Relaxed crystal structures

Cr3FeB2 (Fdd2), relaxed in PBE:
{"group": "Fdd2", "cell": {"a": 4.156, "b": 7.26, "c": 14.554}, "sites": [["Fe", "8a", 0, 0, 0.083], ["Cr", "8a", 0, 0, 0.9185], ["Cr", "16b", 0.0009, 0.3325, -0.002], ["B", "8a", 0, 0, 0.3725], ["B", "8a", 0, 0, 0.6229]]}

Cr3FeB2 (Fdd2), no spin, relaxed in PBE:
{"group": "Fdd2", "cell": {"a": 4.156, "b": 7.259, "c": 14.552}, "sites": [["Fe", "8a", 0, 0, 0.083], ["Cr", "8a", 0, 0, 0.9185], ["Cr", "16b", 0.0009, 0.3325, -0.002], ["B", "8a", 0, 0, 0.3725], ["B", "8a", 0, 0, 0.6228]]}

Cr5RuB4 (P4/m), relaxed in PBE:
{"group": "P4/m", "cell": {"a": 5.65, "c": 2.89}, "sites": [["Ru", "1a", 0, 0, 0], ["Cr", "1c", 0.5, 0.5, 0], ["Cr", "4k", 0.1816, 0.6612, 0.5], ["B", "4j", 0.3844, 0.8869, 0]]}

Cr3B2 (P4/mbm), relaxed in PBE:
{"group": "P4/mbm", "cell": {"a": 5.57, "c": 2.882}, "sites": [["Cr", "2a", 0, 0, 0], ["Cr", "4h", 0.1751, 0.6751, 0.5], ["B", "4g", 0.3845, 0.8845, 0]]}

Cr5MnB4 (P4/m), relaxed in PBE:
{"group": "P4/m", "cell": {"a": 5.553, "c": 2.889}, "sites": [["Mn", "1a", 0, 0, 0], ["Cr", "1c", 0.5, 0.5, 0], ["Cr", "4k", 0.1768, 0.6728, 0.5], ["B", "4j", 0.3831, 0.8865, 0]]}

Cr5MnB4 (P4/m), no spin, relaxed in PBE:
{"group": "P4/m", "cell": {"a": 5.545, "c": 2.88}, "sites": [["Mn", "1a", 0, 0, 0], ["Cr", "1c", 0.5, 0.5, 0], ["Cr", "4k", 0.1762, 0.6725, 0.5], ["B", "4j", 0.3815, 0.8866, 0]]}

Cr5CoB4 (P4/m), relaxed in PBE:
{"group": "P4/m", "cell": {"a": 5.513, "c": 2.908}, "sites": [["Co", "1a", 0, 0, 0], ["Cr", "1c", 0.5, 0.5, 0], ["Cr", "4k", 0.1774, 0.6709, 0.5], ["B", "4j", 0.3812, 0.8879, 0]]}

Cr5CoB4 (P4/m), no spin, relaxed in PBE:
{"group": "P4/m", "cell": {"a": 5.489, "c": 2.93}, "sites": [["Co", "1a", 0, 0, 0], ["Cr", "1c", 0.5, 0.5, 0], ["Cr", "4k", 0.177, 0.672, 0.5], ["B", "4j", 0.38, 0.8884, 0]]}
